Relaxed structures: amorphous Zr63Al22Si8Hf7 oxide

A learned potential made each cell by melting and quenching, and DFT then relaxed it at 0 K.

A cell of the glass, with its volume free (Al8Hf2O66Si3Zr22), relaxed in r2SCAN+rVV10:
101
Lattice="10.698 0 0 0 10.698 0 0 0 10.698" pbc="T T T"
O 5.672 10.034 0.045
O 7.69 5.024 0.184
Al 6.625 6.551 0.364
O 3.342 1.151 0.47
O 2.384 4.12 0.644
O 2.16 6.514 0.572
O 0.381 0.568 0.717
O 8.627 2.573 0.809
Zr 1.555 2.127 0.868
O 8.127 10.331 1.026
Si 2.221 8.063 1.092
O 6.831 8.105 1.214
Zr 6.586 3.497 1.342
Zr 9.547 4.757 1.413
Zr 3.799 5.45 1.435
O 4.59 3.529 1.503
Zr 10.05 9.841 1.538
O 5.999 1.531 1.588
O 5.936 5.675 1.864
O 0.836 8.455 1.875
Al 4.259 1.742 2.01
Zr 6.345 10.201 2.054
O 0.062 3.191 2.162
O 8.575 6.348 2.235
O 3.445 7.983 2.193
O 0.35 5.68 2.542
O 2.551 2.031 2.763
O 4.3 0.024 2.874
O 7.933 3.737 2.878
Hf 6.822 7.062 3.178
O 9.941 0.317 3.256
Zr 9.21 2.189 3.279
O 3.178 5.043 3.285
O 8.797 8.778 3.292
O 7.387 0.615 3.529
O 5.795 8.782 3.507
Al 3.932 9.036 3.595
Zr 9.887 6.978 3.671
Zr 1.202 4.281 3.919
O 4.942 2.373 3.962
O 2.349 9.775 4.307
O 5.788 5.739 4.383
Al 8.637 10.189 4.391
Zr 3.072 1.137 4.575
O 0.114 2.652 4.567
Zr 4.353 4.215 4.793
O 10.205 5.22 4.843
O 8.027 6.795 4.795
Hf 6.425 1.543 5.204
O 2.691 3.149 5.189
O 4.088 8.175 5.221
O 8.597 1.782 5.286
O 1.83 5.793 5.271
O 10.613 7.896 5.353
O 4.756 0.361 5.658
O 7.29 10.114 5.736
Al 10.552 1.436 5.779
Al 3.127 6.849 5.814
O 9.903 10.388 5.762
Zr 1.128 9.451 5.894
O 1.537 0.789 5.964
O 5.949 3.564 6.033
Zr 6.887 5.703 6.145
O 4.178 5.575 6.434
Zr 0.171 6.117 6.539
Zr 5.484 9.265 6.639
O 1.982 7.776 6.815
O 8.789 5.57 7.013
O 6.006 7.308 7.063
O 6.83 1.626 7.238
Zr 8.379 0.346 7.34
O 10.132 1.643 7.456
O 0.594 4.526 7.819
O 3.852 9.195 8.1
O 8.885 9.211 8.118
Zr 5.511 2.961 8.203
O 6.541 4.968 8.218
O 0.868 9.34 8.313
O 6.464 9.88 8.278
Al 10.597 2.996 8.404
O 4.341 1.397 8.505
Zr 4.729 6.052 8.475
O 10.323 7.042 8.452
Al 2.377 8.316 8.599
O 3.986 4.222 8.82
O 2.696 6.561 8.783
Si 10.2 8.621 8.842
O 8.96 3.371 9.021
Zr 8.652 5.593 9.018
O 8.381 0.764 9.408
O 7.526 7.222 9.595
O 1.023 2.859 9.706
Zr 1.662 5.002 9.713
Zr 4.108 10.6 9.721
O 6.607 2.716 9.936
Si 8.191 2.259 9.974
Zr 7.55 9.307 9.983
O 10.347 5.285 10.35
O 4.952 6.4 10.433
O 9.755 8.798 10.388
O 2.577 8.933 10.404

A cell of the glass, with its volume free (Al8Hf3O66Si2Zr22), relaxed in r2SCAN+rVV10:
101
Lattice="10.6785 0 0 0 10.6785 0 0 0 10.6785" pbc="T T T"
Al 7.594 7.256 0.084
O 5.996 6.641 0.205
Zr 2.209 1.325 0.268
O 3.416 8.38 0.251
O 9.074 0.56 0.429
O 0.024 2.379 0.532
O 1.281 10.094 0.643
O 4.181 2.497 0.734
Si 1.953 8.611 0.851
O 7.073 8.935 1.006
Zr 5.015 9.975 0.952
O 8.687 6.229 1.123
O 7.48 3.316 1.207
O 1.163 5.141 1.202
Zr 3.304 4.282 1.443
O 9.765 8.752 1.52
O 3.291 0.278 1.683
Zr 10.577 6.879 1.689
Al 8.224 4.727 1.926
Zr 9.082 1.837 2.117
O 2.138 2.653 2.142
O 9.733 3.959 2.342
O 1.765 7.959 2.349
Al 8.244 9.202 2.302
O 5.675 0.79 2.488
O 4.801 8.845 2.558
O 4.713 3.675 2.878
O 8.239 0.106 3.059
Zr 3.85 1.599 3.146
Zr 0.755 3.725 3.443
O 2.463 5.125 3.54
O 7.573 5.237 3.482
O 10.514 1.788 3.565
O 7.766 2.463 3.695
O 10.601 6.366 3.687
O 8.277 8.196 3.758
Al 6.781 0.856 3.973
Si 4.614 9.386 4.058
Zr 6.259 3.835 4.23
Zr 2.033 7.148 4.285
O 3.59 10.616 4.282
O 5.393 1.944 4.749
O 2.508 2.869 4.715
O 6.074 9.837 4.686
Hf 8.653 6.492 4.777
O 3.966 8.058 4.802
O 4.924 5.268 4.897
Al 3.315 4.5 5.115
O 10.561 3.864 5.252
Zr 9.657 1.613 5.533
O 7.671 0.829 5.636
O 6.831 7.12 5.601
O 1.223 8.137 5.666
Zr 7.985 9.387 5.656
O 2.719 6.024 5.99
O 9.36 7.838 6.027
O 9.809 10.352 6.135
Zr 5.007 6.83 6.169
O 6.706 3.659 6.294
O 0.918 1.236 6.376
Al 2.369 2.236 6.409
O 3.936 3.579 6.604
Zr 5.512 2.02 6.832
O 8.65 5.428 6.784
O 3.648 1.142 7.007
O 9.452 2.61 7.334
Zr 10.561 4.368 7.263
Al 0.507 10.476 7.42
O 1.713 3.544 7.527
Zr 1.804 7.621 7.513
O 7.5 8.796 7.521
O 4.057 8.047 7.643
O 2.125 9.684 7.634
O 5.936 0.313 7.835
O 0.234 6.317 7.786
O 5.363 5.737 7.998
Zr 9.115 7.382 7.978
Hf 7.143 4.634 8.062
Zr 4.021 10.131 8.157
O 10.65 8.866 8.312
Zr 3.415 4.282 8.566
O 8.861 0.232 8.662
O 5.257 3.157 8.732
O 2.749 6.168 8.785
O 0.566 0.703 9.162
O 7.903 6.163 9.17
Zr 7.201 10 9.216
O 7.667 3.08 9.26
O 10.252 4.087 9.322
Zr 9.518 2.012 9.399
O 5.381 9.034 9.599
Zr 4.556 7.032 9.663
O 3.564 0.36 9.834
O 8.618 8.428 9.812
O 2.228 3.375 10.136
Hf 10.224 9.712 10.232
O 6.307 0.701 10.532
O 4.16 5.058 10.523
Zr 6.025 2.609 10.613
Al 0.642 3.962 10.674
O 0.829 7.758 10.665

A cell of the glass, with its volume free (Al8Hf2O66Si3Zr22), relaxed in r2SCAN+rVV10:
101
Lattice="10.8393 0 0 0 10.8393 0 0 0 10.8393" pbc="T T T"
O 1.693 4.063 0.086
O 10.27 5.073 0.074
Al 1.216 5.773 0.15
O 7.465 9.315 0.23
Al 10.727 8.087 0.295
O 1.344 9.185 0.291
Zr 4.794 0.48 0.493
Zr 7.698 6.451 0.556
O 2.94 6.452 0.666
O 5.967 2.149 0.888
Zr 10.596 3.174 0.897
Zr 1.465 0.276 1.024
O 8.665 2.709 1.126
O 9.313 7.477 1.204
O 0.769 6.837 1.557
O 5.46 5.327 1.658
Si 7.123 9.304 1.846
O 5.668 10.085 1.958
O 3.24 10.805 1.96
O 1.09 1.996 2.078
Zr 6.931 3.662 2.165
O 6.894 7.733 2.217
O 0.038 10.254 2.189
O 8.105 5.403 2.435
Al 2.403 7.027 2.43
O 10.721 4.149 2.69
O 8.055 10.164 2.808
Zr 10.056 6.176 2.877
O 4.103 7.499 2.963
O 1.986 8.704 3.134
O 7.346 2.181 3.379
Zr 5.742 6.475 3.372
Si 0.435 9.263 3.387
Zr 3.951 9.619 3.518
O 1.789 5.958 3.725
O 10.313 8.026 3.662
Zr 6.844 0.44 4.035
O 4.802 0.729 4.009
Zr 0.721 2.733 4.008
O 5.965 4.329 3.978
O 10.094 1.603 4.404
O 5.838 9.179 4.407
O 0.55 10.06 4.802
O 9.976 5.803 4.88
O 2.505 2.236 5.217
O 5.735 6.763 5.426
O 3.145 10.176 5.351
Si 6.338 3.715 5.482
Zr 1.234 5.93 5.627
O 0.718 3.92 5.663
O 7.831 10.472 5.715
Zr 4.079 1.074 5.847
O 6.211 2.048 5.773
Hf 9.889 0.238 5.86
O 7.738 4.325 5.948
O 2.85 7.481 6.016
Al 8.833 5.624 6.186
Zr 6.635 8.611 6.172
O 5.09 4.207 6.404
Zr 1.598 9.127 6.446
O 8.244 7.328 6.535
Al 2.083 3.278 6.686
O 2.687 4.976 6.809
O 0.556 7.389 6.89
O 5.442 10.633 6.871
Zr 4.332 6.271 6.988
O 0.555 0.875 7.056
O 8.868 1.53 7.111
O 10.188 9.47 7.082
Zr 7.007 0.794 7.597
O 3.555 2.466 7.656
O 9.825 5.536 7.655
O 5.366 8.074 7.656
Zr 9.739 7.761 8.027
Al 5.006 3.607 8.148
O 1.064 3.156 8.213
O 2.249 9.552 8.228
O 7.606 9.504 8.332
Hf 10.355 1.816 8.487
O 6.426 2.579 8.457
O 5.417 5.317 8.53
O 3.488 6.719 9.003
O 9.209 3.345 9.302
Al 9.44 5.079 9.302
Zr 5.838 8.896 9.418
O 8.549 6.607 9.536
O 8.67 0.863 9.587
Zr 2.454 2.725 9.634
O 6.034 0.259 9.69
Zr 2.527 8.323 9.706
O 0.728 7.05 9.8
O 9.91 9.013 9.809
Al 8.517 9.994 9.823
O 4.217 3.665 9.863
Zr 7.457 2.497 10.268
O 0.485 1.579 10.361
O 4.181 9.367 10.418
O 3.043 1.056 10.528
Zr 4.634 5.612 10.475
O 5.98 7.183 10.48
O 7.146 4.477 10.804

A cell of the glass, with its volume free (Al8Hf2O66Si3Zr22), relaxed in r2SCAN+rVV10:
101
Lattice="10.7033 0 0 0 10.7033 0 0 0 10.7033" pbc="T T T"
O 7.777 0.297 0.076
O 4.355 1.332 0.058
O 3.909 9.282 0.13
O 6.322 8.452 0.17
Zr 5.558 10.396 0.22
O 9.014 6.601 0.595
Zr 8.273 8.392 0.574
Al 8.119 1.951 0.796
Hf 4.344 7.305 0.836
O 6.823 4.827 1
O 9.862 1.645 1.077
Al 1.825 4.944 1.099
O 1.333 3.314 1.36
O 9.635 4.263 1.402
O 9.894 9.496 1.47
O 2.029 0.852 1.571
O 4.645 3.48 1.767
O 3.141 5.822 1.758
Si 9.761 5.785 1.812
O 0.658 6.204 1.759
O 2.709 8.167 2.004
Zr 1.425 9.708 2.035
O 7.009 2.378 2.073
Si 6.188 3.83 2.08
Zr 3.893 1.683 2.154
O 5.414 0.084 2.27
Al 0.958 1.984 2.532
O 7.809 8.325 2.547
O 5.348 7.458 2.603
Al 1.938 6.842 2.988
O 9.177 6.111 3.297
O 0.259 0.318 3.426
O 8.109 0.214 3.506
O 2.48 2.325 3.541
O 6.431 4.6 3.518
Zr 9.313 9.288 3.53
O 0.578 8.317 3.613
O 2.838 10.098 3.646
O 10.533 2.827 3.716
Zr 7.066 6.704 3.681
Al 6.396 0.855 3.798
O 4.958 1.945 3.998
Zr 4.449 8.783 4.003
O 1.139 5.624 4.177
O 3.165 7.097 4.372
Zr 9.397 1.386 4.653
Al 0.548 4.044 4.718
O 7.466 2.158 4.897
O 8.588 7.955 4.931
O 5.716 10.255 4.904
O 5.913 7.677 5.109
Zr 1.571 9.901 5.252
Hf 3.446 2.319 5.36
Zr 10.277 6.745 5.375
Zr 6.545 3.863 5.543
O 7.369 5.695 5.52
O 4.521 4.142 5.635
O 9.954 10.348 5.601
O 1.964 3.716 5.677
Zr 2.948 5.569 5.704
O 9.899 4.657 5.761
O 1.892 1.047 5.969
O 3.465 9.284 5.959
O 0.603 8.332 6.132
O 9.992 2.296 6.416
O 4.828 1.51 6.725
O 1.193 5.976 6.709
Zr 7.188 7.44 6.783
Zr 5.117 10.087 6.918
Si 9.419 3.723 7.045
O 9.241 7.151 7.209
O 7.833 3.747 7.266
O 7.716 9.451 7.31
Zr 9.955 9.118 7.508
O 3.609 5.9 7.57
Zr 0.858 1.675 7.724
O 5.369 8.224 7.782
O 0.935 10.325 8.016
O 2.598 2.614 8.087
O 6.558 6.046 8.147
O 10.384 3.826 8.34
O 3.603 10.562 8.347
O 9.339 0.639 8.478
Zr 1.706 6.17 8.598
Al 4.84 6.718 8.589
Zr 4.297 1.862 8.746
O 0.811 7.903 8.714
O 6.072 0.237 8.83
Al 7.794 10.531 8.792
O 5.513 3.394 9.057
Zr 2.418 9.236 9.244
O 3.204 7.328 9.516
O 9.037 9.155 9.514
Zr 6.813 4.626 9.663
O 0.69 1.698 9.762
O 1.232 4.95 10.14
O 8.313 3.114 10.157
O 5.166 6.014 10.198
Zr 10.2 0.133 10.366
Zr 10.466 3.399 10.47
O 1.169 9.733 10.684

A cell of the glass, with its volume free (Al8Hf2O66Si3Zr22), relaxed in r2SCAN+rVV10:
101
Lattice="10.7051 0 0 0 10.7051 0 0 0 10.7051" pbc="T T T"
Zr 0.161 1.568 0.209
O 2.176 6.038 0.417
Zr 6.239 7.401 0.374
O 1.939 0.338 0.508
O 6.64 5.327 0.485
O 3.826 2.867 0.657
O 4.332 7.196 0.688
O 10.14 10.355 0.731
O 9.976 4.364 1.042
O 9.387 7.358 0.979
O 1.806 8.558 0.969
O 7.409 9.092 1.206
Zr 6.511 0.289 1.316
O 6.882 2.342 1.493
O 4.705 0.175 1.895
O 1.185 2.189 1.896
Zr 2.762 7.149 2.249
Zr 0.968 9.892 2.185
Zr 3.373 1.845 2.4
Zr 5.884 4.908 2.418
O 6.565 7 2.397
Hf 8.49 7.799 2.72
O 7.948 4.226 2.754
Al 9.671 4.695 2.819
O 9.405 1.86 3.002
Al 7.722 2.407 3.118
O 4.695 3.418 3.065
O 4.326 6.041 3.089
O 9.543 9.385 3.127
O 2.546 0.023 3.213
O 4.007 8.489 3.199
O 7.407 0.475 3.282
O 9.826 6.375 3.397
Al 0.465 2.179 3.516
O 1.752 5.935 3.634
O 1.349 8.385 3.561
Al 4.178 10.176 3.821
Al 9.164 0.238 3.867
O 10.699 3.835 3.968
O 0.283 0.441 4.075
O 2.25 2.581 4.126
O 4.722 1.184 4.152
Zr 5.346 7.448 4.315
Al 0.464 6.989 4.433
O 6.196 5.171 4.519
O 5.801 9.47 4.543
O 7.646 7.259 4.609
O 6.976 2.487 4.748
Zr 1.824 4.358 5.008
Zr 5.068 3.144 5.119
Zr 6.492 0.478 5.392
Si 7.451 5.828 5.374
Zr 1.414 9.871 5.379
O 8.625 0.221 5.618
O 3.409 9.931 5.552
O 3.687 4.635 5.708
O 0.143 8.251 5.713
O 8.614 4.83 5.775
O 0.589 5.822 5.948
O 4.336 7.428 6.133
O 5.086 1.591 6.485
O 0.763 0.694 6.592
O 6.577 6.364 6.658
O 1.268 3.462 6.829
O 5.725 3.989 7.124
Zr 10.024 4.494 7.204
Zr 4.504 5.683 7.345
O 1.847 8.946 7.33
Zr 9.558 0.728 7.432
Zr 3.955 9.122 7.412
O 9.574 2.601 7.507
O 6.005 9.748 7.457
O 9.3 6.743 7.567
Zr 0.697 7.288 7.56
O 7.161 1.283 7.832
Zr 1.9 1.847 8.041
Al 5.698 2.427 7.952
O 2.719 6.493 8.112
O 3.042 0.149 8.359
Zr 7.583 6.29 8.393
O 3.876 2.535 8.605
Si 6.922 10.527 8.57
O 0.349 5.459 8.749
O 8.51 10.061 8.711
O 0.445 0.617 9.034
O 8.422 4.552 8.975
O 5.446 6.757 8.964
O 0.223 8.404 9.325
O 3.505 8.518 9.385
O 3.971 4.878 9.562
O 7.669 7.818 9.644
O 5.993 3.042 9.693
Zr 1.899 9.678 9.73
O 1.251 2.969 9.759
Al 3.533 6.667 9.834
Si 4.354 3.365 9.945
O 6.239 10.664 10.01
O 8.978 2.019 10.38
Hf 9.28 8.832 10.392
Zr 0.813 4.809 10.502
Zr 7.856 3.578 10.693
